Relaxed structures: Pm-3n V3Si(100) on Fm-3m TiN(100)

2 cells of V3Si(100) on 5 of TiN(100), with [01-1] along [01-3]; the film is strained by +1.3% and +1.3% in the plane and −1.0% along its normal. The learned potential PET-MAD placed the film on the substrate, for up to three pairs of terminations. DFT then relaxed up to 6 Å on each side of the interface, with the rest of the substrate held and the rest of the film rigid, and the same atoms of each slab alone.

The interface (30 N, 10 Si, 30 Ti and 30 V atoms), relaxed in r2SCAN+rVV10:
100
Lattice="2.9929 5.9858 0 -5.9858 2.9929 0 0 0 35.84" pbc="T T F"
N -5.984 2.993 6.652
N -2.991 2.993 6.652
N 0.001 2.993 6.652
N -2.991 5.985 6.652
N 0.001 5.985 6.652
Ti -1.496 1.494 6.834
Ti -4.489 4.487 6.834
Ti -1.496 4.487 6.834
Ti 1.497 4.487 6.834
Ti -1.496 7.48 6.834
N -1.497 1.495 8.815
Ti -2.995 2.991 8.835
Ti -0.002 2.991 8.835
N -4.49 4.488 8.815
N -1.497 4.488 8.815
N 1.496 4.488 8.815
Ti -2.995 5.984 8.835
Ti -0.002 5.984 8.835
Ti 2.991 5.984 8.835
N -1.497 7.481 8.815
Ti -1.499 1.496 10.916
N -2.993 2.992 10.945
N 0 2.992 10.945
Ti -4.492 4.489 10.916
Ti -1.499 4.489 10.916
Ti 1.494 4.489 10.916
N -2.993 5.984 10.945
N 0 5.985 10.945
N 2.992 5.984 10.945
Ti -1.499 7.482 10.916
N -1.501 1.5 13.034
Ti -2.994 2.992 13.035
Ti -0.004 2.995 13.044
N -4.487 4.486 13.034
N -1.5 4.488 13.049
N 1.495 4.489 13.01
Ti -2.989 5.981 13.045
Ti -0.006 5.991 13.045
N -1.496 7.484 13.048
Ti -2.991 8.976 13.044
Ti 1.495 4.491 15.095
N 0.002 0.002 15.163
Ti -1.495 1.5 15.175
N -2.994 2.994 15.203
N -0.003 2.992 15.162
Ti -4.493 4.487 15.175
Ti -1.502 4.474 15.181
N -2.985 5.983 15.152
N -0.01 5.99 15.152
Ti -1.493 7.499 15.176
N 1.496 4.491 17.134
N -1.497 1.489 17.191
N -4.49 4.501 17.192
Ti -2.996 6.024 17.195
Ti 0.003 5.955 17.196
Ti 0.003 3.083 17.251
Ti -2.996 8.89 17.255
Ti -2.997 2.993 17.407
N -1.472 4.517 17.38
N -1.521 7.457 17.382
V -1.602 1.203 19.077
V -4.381 4.796 19.076
V -1.319 4.837 19.549
V -1.687 7.118 19.58
Si 1.498 4.49 20.043
Si -2.996 2.993 20.187
V -0.342 2.749 20.346
V -5.642 3.242 20.34
V 0.731 6.728 21.248
V -3.723 5.244 21.251
Si -1.497 5.986 22.301
V -4.115 2.599 22.44
V -1.87 3.383 22.442
V 0.396 4.136 22.418
V -3.385 7.83 22.416
Si 0 1.495 22.516
V -3.709 5.245 23.536
V 0.717 6.724 23.535
V -0.375 2.628 24.745
Si -2.99 2.993 24.744
V -5.608 3.354 24.744
Si 1.499 4.489 24.744
V -1.119 4.851 24.744
V -1.872 7.118 24.745
V -3.743 5.237 25.908
V 0.746 6.733 25.908
Si -0.003 1.494 26.997
V -4.136 2.611 27.023
V -1.853 3.373 27.031
V 0.353 4.107 27.023
Si -1.5 5.983 26.997
V -3.349 7.862 27.031
V -3.742 5.237 28.323
V 0.748 6.734 28.323
V -0.348 2.512 29.25
V -1.844 7.001 29.25
Si -3 2.991 29.281
V -5.656 3.473 29.255
Si 1.489 4.487 29.281
V -1.167 4.97 29.255

The strained slab of Pm-3n V3Si(100) alone (10 Si and 30 V atoms), relaxed in r2SCAN+rVV10:
40
Lattice="2.9929 5.9858 0 -5.9858 2.9929 0 0 0 24" pbc="T T F"
V -3.739 5.242 6.859
V 0.751 6.739 6.859
Si -2.99 2.997 7.934
Si 1.499 4.494 7.935
V -0.36 2.591 8.015
V -5.619 3.402 8.014
V -1.13 4.899 8.014
V -1.857 7.081 8.015
V -3.738 5.242 8.995
V 0.752 6.738 8.995
V -4.133 2.616 10.239
V -1.847 3.377 10.239
V 0.357 4.112 10.239
V -3.343 7.867 10.239
Si 0.003 1.5 10.286
Si -1.493 5.99 10.286
V -3.739 5.242 11.424
V 0.751 6.738 11.424
V -0.373 2.634 12.557
Si -2.988 2.998 12.556
V -5.605 3.36 12.556
Si 1.502 4.495 12.556
V -1.116 4.856 12.556
V -1.869 7.123 12.557
V -3.74 5.242 13.72
V 0.749 6.738 13.72
Si 0 1.499 14.809
V -4.133 2.616 14.835
V -1.85 3.378 14.843
V 0.356 4.113 14.835
Si -1.497 5.989 14.809
V -3.346 7.867 14.843
V -3.739 5.243 16.135
V 0.75 6.739 16.135
V -0.345 2.518 17.061
Si -2.997 2.996 17.093
V -5.654 3.479 17.067
Si 1.492 4.493 17.093
V -1.164 4.975 17.067
V -1.841 7.007 17.061

The interface (30 N, 10 Si, 30 Ti and 30 V atoms), relaxed in r2SCAN+rVV10:
100
Lattice="2.9929 5.9858 0 -5.9858 2.9929 0 0 0 36" pbc="T T F"
N -5.984 2.993 6.52
N -2.991 2.993 6.52
N 0.001 2.993 6.52
N -2.991 5.985 6.52
N 0.001 5.985 6.52
Ti -1.496 1.494 6.703
Ti -4.489 4.487 6.703
Ti -1.496 4.487 6.703
Ti 1.497 4.487 6.703
Ti -1.496 7.48 6.703
N -1.497 1.495 8.684
Ti -2.995 2.991 8.704
Ti -0.002 2.991 8.704
N -4.49 4.488 8.684
N -1.497 4.488 8.684
N 1.496 4.488 8.684
Ti -2.995 5.984 8.704
Ti -0.002 5.984 8.704
Ti 2.991 5.984 8.704
N -1.497 7.481 8.684
Ti -1.499 1.496 10.784
N -2.993 2.992 10.813
N 0 2.992 10.813
Ti -4.492 4.489 10.784
Ti -1.499 4.489 10.784
Ti 1.494 4.489 10.784
N -2.993 5.984 10.813
N 0 5.985 10.813
N 2.992 5.984 10.813
Ti -1.499 7.482 10.784
N -1.499 1.492 12.911
Ti -3 2.993 12.917
Ti 0 2.992 12.913
N -4.496 4.49 12.892
N -1.497 4.491 12.88
N 1.493 4.492 12.917
Ti -2.996 5.989 12.909
Ti -0.003 5.987 12.905
Ti 2.987 5.984 12.905
N -1.5 7.484 12.915
N -3 2.992 15.003
N -0.004 2.997 15.027
Ti -4.512 4.486 14.987
Ti -1.487 4.494 14.973
N -2.996 5.993 15.018
N -0.002 5.989 15.044
Ti -1.511 1.489 15.056
Ti 1.507 4.494 15.065
N 2.978 5.988 15.062
Ti -1.511 7.496 15.078
Ti -3.005 3.08 17.033
N -1.502 4.49 17.037
Ti 0.007 3.001 17.087
N -4.505 4.486 17.1
Ti -2.931 5.931 17.094
N -1.513 7.508 17.15
Ti -0.065 0.046 17.239
N -1.566 1.543 17.169
N 1.547 4.458 17.159
Ti -0.041 5.918 17.181
V -1.966 1.979 19.12
V -1.563 7.608 19.135
V 1.891 4.093 19.161
Si -4.47 4.408 19.155
V -0.23 3.277 19.676
Si 0.095 5.771 19.687
V -2.209 5.008 20.172
V -0.507 0.472 20.348
V -3.929 3.154 21.498
Si -2.799 7.218 21.497
V -4.632 5.322 21.566
Si -1.352 2.68 21.72
V 0.585 4.592 21.718
V -0.239 6.902 21.714
V -2.043 5.001 22.681
V -0.558 0.468 22.762
V -2.463 2.369 23.921
V -0.155 3.097 23.942
Si -4.292 4.226 23.888
V -3.932 6.822 23.887
V -1.68 7.619 23.891
Si 0.175 5.724 23.953
V -0.567 0.486 25.056
V -2.063 4.975 25.056
Si -1.315 2.73 26.175
V -3.927 3.08 26.213
V 0.563 4.577 26.213
V -4.688 5.37 26.212
V -0.199 6.867 26.212
Si -2.811 7.219 26.175
V -0.567 0.487 27.484
V -2.064 4.977 27.484
V -2.407 2.365 28.441
V -0.223 3.094 28.444
V -3.904 6.855 28.441
V -1.719 7.583 28.444
Si -4.308 4.227 28.514
Si 0.181 5.724 28.514
V -0.567 0.488 29.569
V -2.063 4.978 29.569

The strained slab of Pm-3n V3Si(100) alone (10 Si and 30 V atoms), relaxed in r2SCAN+rVV10:
40
Lattice="2.9929 5.9858 0 -5.9858 2.9929 0 0 0 24" pbc="T T F"
Si -4.313 4.228 6.82
Si 0.176 5.726 6.821
V -2.569 2.314 6.964
V -0.07 3.151 6.964
V -4.072 6.802 6.966
V -1.564 7.641 6.966
V -0.571 0.485 7.824
V -2.069 4.978 7.824
V -3.942 3.112 9.142
V 0.549 4.61 9.143
V -4.684 5.344 9.143
V -0.196 6.841 9.143
Si -1.32 2.732 9.157
Si -2.817 7.221 9.156
V -0.572 0.485 10.274
V -2.07 4.978 10.274
V -2.461 2.351 11.432
V -0.181 3.111 11.433
Si -4.314 4.228 11.439
Si 0.176 5.724 11.439
V -3.957 6.841 11.433
V -1.677 7.601 11.434
V -0.573 0.488 12.585
V -2.07 4.978 12.585
Si -1.321 2.732 13.704
V -3.933 3.082 13.741
V 0.556 4.579 13.741
V -4.694 5.373 13.741
V -0.205 6.869 13.741
Si -2.818 7.222 13.704
V -0.574 0.49 15.013
V -2.07 4.979 15.013
V -2.414 2.368 15.97
V -0.229 3.096 15.973
Si -4.314 4.229 16.043
Si 0.175 5.726 16.043
V -3.91 6.857 15.97
V -1.726 7.585 15.973
V -0.573 0.491 17.097
V -2.07 4.98 17.097
